Relaxed crystal structures

Mg2TeSe (P-4m2), relaxed in r2SCAN+rVV10:
{"group": "P-4m2", "cell": {"a": 4.38, "c": 6.156}, "sites": [["Te", "1a", 0, 0, 0], ["Se", "1c", 0.5, 0.5, 0.5], ["Mg", "2g", 0, 0.5, 0.2722]]}

Mg2Be2Te3Se (C2), relaxed in r2SCAN+rVV10:
{"group": "I2", "cell": {"a": 6.005, "b": 6.008, "c": 11.416, "beta": 88.94}, "sites": [["Se", "2a", 0, 0.297, 0], ["Te", "2b", 0.5, 0.7049, 0], ["Te", "4c", 0.5427, 0.2482, 0.2504], ["Mg", "4c", 0.2373, 0.019, 0.1187], ["Be", "4c", 0.7641, 0.4894, 0.1194]]}

Be2TeSe (Pna21), relaxed in r2SCAN+rVV10:
{"group": "Pna2_1", "cell": {"a": 6.58, "b": 7.602, "c": 6.279}, "sites": [["Se", "4a", 0.078, 0.126, 0], ["Te", "4a", 0.0869, 0.6239, 1.0005], ["Be", "4a", 0.0707, 0.1117, 0.3591], ["Be", "4a", 0.0977, 0.6382, 0.3882]]}

Be3TeSe2 (Cmc21), relaxed in r2SCAN+rVV10:
{"group": "Cmc2_1", "cell": {"a": 11.24, "b": 6.477, "c": 6.182}, "sites": [["Se", "8b", 0.1697, 0.3366, 0], ["Te", "4a", 0, 0.1714, 0.5018], ["Be", "8b", 0.1767, 0.3425, 0.3655], ["Be", "4a", 0, 0.1884, 0.8921]]}

Be3TeSe2 (P61), relaxed in r2SCAN+rVV10:
{"group": "P6_1", "cell": {"a": 6.484, "c": 18.558}, "sites": [["Te", "6a", 0.336, -0.0009, 0], ["Se", "6a", -0.0047, 0.3292, 0.0014], ["Se", "6a", 0.6664, 0.6707, -0.0011], ["Be", "6a", 0.3352, 0.9809, 0.1289], ["Be", "6a", 0.98, 0.3302, 0.1243], ["Be", "6a", 0.6833, 0.6857, 0.1209]]}

Be2TeSe (P41212), relaxed in r2SCAN+rVV10:
{"group": "P4_12_12", "cell": {"a": 6.546, "c": 7.663}, "sites": [["Se", "4a", 0.1936, 0.1936, 0], ["Te", "4a", 0.8099, 0.8099, 0], ["Be", "8b", 0.3459, 0.3179, 0.7645]]}

Be3TeSe2 (Cc), relaxed in r2SCAN+rVV10:
{"group": "Cc", "cell": {"a": 6.51, "b": 11.273, "c": 6.505, "beta": 109.42}, "sites": [["Te", "4a", 0, 0.0854, 0], ["Se", "4a", 0.0004, 0.417, 0.0002], ["Se", "4a", 0.0005, 0.746, -0.0001], ["Be", "4a", 0.3941, 0.0825, 0.1323], ["Be", "4a", 0.3622, 0.4055, 0.1103], ["Be", "4a", 0.3689, 0.7601, 0.1313]]}

Be3TeSe2 (Imm2), relaxed in r2SCAN+rVV10:
{"group": "Imm2", "cell": {"a": 11.28, "b": 3.763, "c": 5.306}, "sites": [["Te", "2a", 0, 0, 0], ["Se", "4c", 0.3311, 0, 0.0002], ["Be", "2b", 0, 0.5, 0.2779], ["Be", "4c", 0.1764, 0, 0.7371]]}
